Sc5Sb4Se (I4/m)

This crystal was built from Sc5Sb4Te (I4/m; itself a constructed crystal) by replacing Te by Se.

Method
Structure relaxed by r2SCAN in a DFT program. Relaxed separately: PBEsol and the machine-learned potential PET-OMat-S.

Computing times, on virtual CPUs of a shared AMD EPYC server
Method | k-points | One run
r2SCAN | 6×6×6 | 68 s on 1 CPU
PBEsol | 6×6×6 | 79 s on 1 CPU
r2SCAN+SOC | 6×6×6 | 2 min on 6 CPUs
HSE06 | 6×6×6 | 86 s on 8 CPUs
HSEsol | 6×6×6 | 74 s on 8 CPUs
PET-OMat-S | n/a | under 1 s on 1 CPU
One run is the wall time to compute the 10-atom cell from scratch, at fixed geometry with those k-points, plus any analysis of its bands, orbitals and charges, which differs between methods.

The density of states is a broadened average over interpolated bands, and can be 20% or more from the value at the Fermi level itself.

Properties
Property | Method and value
Formation energy (eV/atom) | r2SCAN gives −1.280, PBEsol gives −1.130, PET-OMat-S gives −1.067
Volume per atom (Å³) | r2SCAN gives 24.44, PBEsol gives 23.49, PET-OMat-S gives 24.58
Bulk modulus (GPa) | r2SCAN gives 73, PBEsol gives 75, PET-OMat-S gives 67
Density of states at E_F (states/eV per atom) | r2SCAN gives 0.26, PBEsol gives 0.28

It has no band gap in r2SCAN, and the states at the Fermi level are mainly Sc d. It has none in HSE06 or HSEsol either.

Stability
At 0 K, PBEsol finds no imaginary vibration at the zone centre.

Structure
The crystal is tetragonal (I4/m). Its primitive cell in JSON:
{"lattice_angstrom": [[-4.5822, 4.5822, 2.9102], [4.5822, -4.5822, 2.9102], [4.5822, 4.5822, -2.9102]], "species": ["Sc", "Sc", "Sc", "Sc", "Sc", "Sb", "Sb", "Sb", "Sb", "Se"], "fractional": [[0.0, 0.0, 0.0], [0.2074, 0.4, 0.6074], [0.7926, 0.6, 0.3926], [0.6, 0.2074, 0.8074], [0.4, 0.7926, 0.1926], [0.0969, 0.6992, 0.7961], [0.9031, 0.3008, 0.2039], [0.3008, 0.0969, 0.3977], [0.6992, 0.9031, 0.6023], [0.5, 0.5, 0.0]]}